Relaxed structures: Zr2CoNiSb2

Films of Zr2CoNiSb2 with (110) faces were cut to different thicknesses. Each has the bulk's composition, and bare surfaces. The in-plane lattice was held at the bulk's, and all atoms relaxed.

Zr2CoNiSb2 (I-42d), relaxed in PBEsol:
{"group": "I-42d", "cell": {"a": 6.045, "c": 12.084}, "sites": [["Co", "4a", 0, 0, 0], ["Ni", "4b", 0, 0, 0.5], ["Sb", "8d", 0.25, 0.25, 0.625], ["Zr", "8d", 0.2455, 0.75, 0.125]]}

Zr2CoNiSb2 (I-42d), relaxed in r2SCAN+rVV10:
{"group": "I-42d", "cell": {"a": 6.071, "c": 12.138}, "sites": [["Co", "4a", 0, 0, 0], ["Ni", "4b", 0, 0, 0.5], ["Sb", "8d", 0.2496, 0.25, 0.625], ["Zr", "8d", 0.2452, 0.75, 0.125]]}

The (110) surface of Zr2CoNiSb2 (I-42d), 4.3 Å film, relaxed in r2SCAN:
12
Lattice="7.4576 -0.0002 0 -2.4831 7.032 0 0 0 15.1757" pbc="T T F"
Sb 2.477 6.145 6.3
Sb 0.006 2.641 6.365
Zr 2.546 0.892 6.64
Ni 4.969 7.029 6.649
Zr 4.932 4.373 6.668
Co 2.48 3.532 6.751
Co 3.722 0.016 8.425
Zr 6.173 0.857 8.508
Ni 6.211 3.513 8.527
Zr 1.305 4.408 8.536
Sb -1.236 6.157 8.81
Sb 3.719 2.629 8.876

The (110) surface of Zr2CoNiSb2 (I-42d), 4.3 Å film, relaxed in PBEsol:
12
Lattice="7.401 -0.0001 0 -2.4641 6.9788 0 0 0 15.1757" pbc="T T F"
Sb 2.455 6.099 6.308
Sb 0.002 2.627 6.38
Zr 2.523 0.888 6.64
Ni 4.938 6.972 6.645
Zr 4.899 4.337 6.679
Co 2.461 3.503 6.753
Co 3.693 0.013 8.423
Zr 6.131 0.847 8.497
Ni 6.17 3.483 8.531
Zr 1.291 4.378 8.536
Sb -1.23 6.116 8.796
Sb 3.687 2.609 8.867

The (110) surface of Zr2CoNiSb2 (I-42d), 4.3 Å film, relaxed in r2SCAN+rVV10:
12
Lattice="7.434 -0.0003 0 -2.4753 7.0098 0 0 0 15.1757" pbc="T T F"
Sb 2.47 6.127 6.302
Sb 0.004 2.632 6.367
Zr 2.538 0.889 6.637
Co 2.472 3.521 6.746
Zr 4.918 4.357 6.659
Ni 4.953 7.006 6.651
Co 3.71 0.016 8.429
Zr 6.156 0.852 8.517
Ni 6.191 3.501 8.525
Zr 1.3 4.394 8.539
Sb -1.233 6.137 8.809
Sb 3.707 2.622 8.873

The (110) surface of Zr2CoNiSb2 (I-42d), 6.4 Å film, relaxed in r2SCAN:
18
Lattice="7.4576 -0.0002 0 -2.4831 7.032 0 0 0 17.3129" pbc="T T F"
Sb -0.013 2.645 6.38
Sb 2.469 6.173 6.364
Zr 2.514 0.914 6.59
Zr 4.92 4.377 6.558
Ni -2.476 7.013 6.641
Co 2.537 3.514 6.699
Zr 1.296 4.401 8.632
Sb -1.212 6.13 8.626
Co 3.656 0.052 8.656
Zr 6.226 0.828 8.681
Sb 3.761 2.618 8.687
Ni 6.191 3.533 8.656
Co -2.464 6.986 10.614
Zr 2.463 0.841 10.723
Ni 2.507 3.515 10.672
Zr 4.972 4.451 10.755
Sb -0.011 2.647 10.933
Sb 2.463 6.164 10.949

The (110) surface of Zr2CoNiSb2 (I-42d), 6.4 Å film, relaxed in PBEsol:
18
Lattice="7.401 -0.0001 0 -2.4641 6.9788 0 0 0 17.3129" pbc="T T F"
Sb -0.012 2.63 6.395
Sb 2.446 6.125 6.386
Zr 2.492 0.909 6.599
Zr 4.884 4.345 6.573
Ni -2.456 6.963 6.642
Co 2.512 3.486 6.705
Zr 1.287 4.364 8.639
Sb -1.2 6.083 8.625
Co 3.635 0.046 8.656
Zr 6.183 0.823 8.674
Sb 3.734 2.596 8.688
Ni 6.15 3.503 8.656
Co -2.447 6.939 10.608
Zr 2.441 0.837 10.713
Ni 2.486 3.487 10.671
Zr 4.935 4.416 10.74
Sb -0.015 2.625 10.918
Sb 2.444 6.123 10.927

The (110) surface of Zr2CoNiSb2 (I-42d), 6.4 Å film, relaxed in r2SCAN+rVV10:
18
Lattice="7.434 -0.0003 0 -2.4753 7.0098 0 0 0 17.3129" pbc="T T F"
Sb -0.013 2.638 6.384
Sb 2.46 6.153 6.368
Zr 2.507 0.91 6.588
Zr 4.907 4.362 6.556
Ni -2.468 6.992 6.642
Co 2.527 3.502 6.7
Zr 1.291 4.388 8.634
Sb -1.209 6.111 8.626
Co 3.645 0.051 8.656
Zr 6.206 0.826 8.679
Sb 3.749 2.61 8.687
Ni 6.172 3.522 8.656
Co -2.457 6.965 10.613
Zr 2.456 0.838 10.725
Ni 2.499 3.504 10.671
Zr 4.959 4.435 10.757
Sb -0.012 2.639 10.929
Sb 2.455 6.146 10.945

The (110) surface of Zr2CoNiSb2 (I-42d), 8.5 Å film, relaxed in r2SCAN:
24
Lattice="7.4576 -0.0002 0 -2.4831 7.032 0 0 0 19.4502" pbc="T T F"
Sb -0.008 2.635 6.316
Sb 2.476 6.17 6.296
Zr 4.936 4.371 6.524
Zr 2.524 0.894 6.573
Co 2.545 3.51 6.707
Ni -2.466 6.998 6.66
Zr 6.187 0.857 8.615
Ni 6.197 3.53 8.642
Zr 1.27 4.419 8.562
Co 3.681 0.031 8.653
Sb 3.743 2.627 8.706
Sb -1.239 6.147 8.684
Sb 0.015 2.627 10.745
Co 7.41 0.031 10.797
Zr 2.459 0.857 10.836
Ni 2.468 3.53 10.808
Sb 2.49 6.147 10.766
Zr 4.998 4.419 10.889
Co -1.183 3.51 12.743
Ni 1.263 6.998 12.79
Zr 6.252 0.894 12.877
Zr 1.207 4.371 12.926
Sb 3.721 2.635 13.134
Sb -1.253 6.17 13.154

The (110) surface of Zr2CoNiSb2 (I-42d), 8.5 Å film, relaxed in PBEsol:
24
Lattice="7.401 -0.0001 0 -2.4641 6.9788 0 0 0 19.4502" pbc="T T F"
Sb -0.009 2.621 6.34
Sb 2.451 6.123 6.327
Zr 4.899 4.338 6.549
Zr 2.501 0.891 6.591
Co 2.52 3.483 6.721
Ni -2.447 6.948 6.67
Zr 6.146 0.85 8.622
Ni 6.153 3.5 8.645
Zr 1.259 4.382 8.58
Co 3.659 0.028 8.656
Sb 3.716 2.605 8.714
Sb -1.227 6.101 8.692
Sb 0.015 2.605 10.736
Co 7.36 0.028 10.794
Zr 2.446 0.85 10.828
Ni 2.453 3.5 10.806
Sb 2.473 6.101 10.759
Zr 4.96 4.382 10.87
Co -1.181 3.484 12.729
Ni 1.254 6.948 12.78
Zr 6.202 0.891 12.859
Zr 1.198 4.338 12.901
Sb 3.692 2.621 13.11
Sb -1.25 6.123 13.123

The (110) surface of Zr2CoNiSb2 (I-42d), 8.5 Å film, relaxed in r2SCAN+rVV10:
24
Lattice="7.434 -0.0003 0 -2.4753 7.0098 0 0 0 19.4502" pbc="T T F"
Sb -0.009 2.629 6.324
Sb 2.466 6.151 6.305
Zr 4.922 4.357 6.528
Zr 2.515 0.892 6.576
Co 2.536 3.499 6.71
Ni -2.458 6.977 6.664
Zr 6.169 0.854 8.617
Ni 6.178 3.519 8.645
Zr 1.265 4.404 8.567
Co 3.672 0.03 8.657
Sb 3.731 2.619 8.708
Sb -1.235 6.128 8.686
Sb 0.014 2.619 10.743
Co 7.389 0.03 10.793
Zr 2.452 0.854 10.833
Ni 2.461 3.519 10.805
Sb 2.482 6.128 10.765
Zr 4.982 4.404 10.883
Co -1.181 3.499 12.74
Ni 1.258 6.977 12.787
Zr 6.232 0.892 12.875
Zr 1.205 4.357 12.922
Sb 3.708 2.629 13.126
Sb -1.251 6.151 13.145
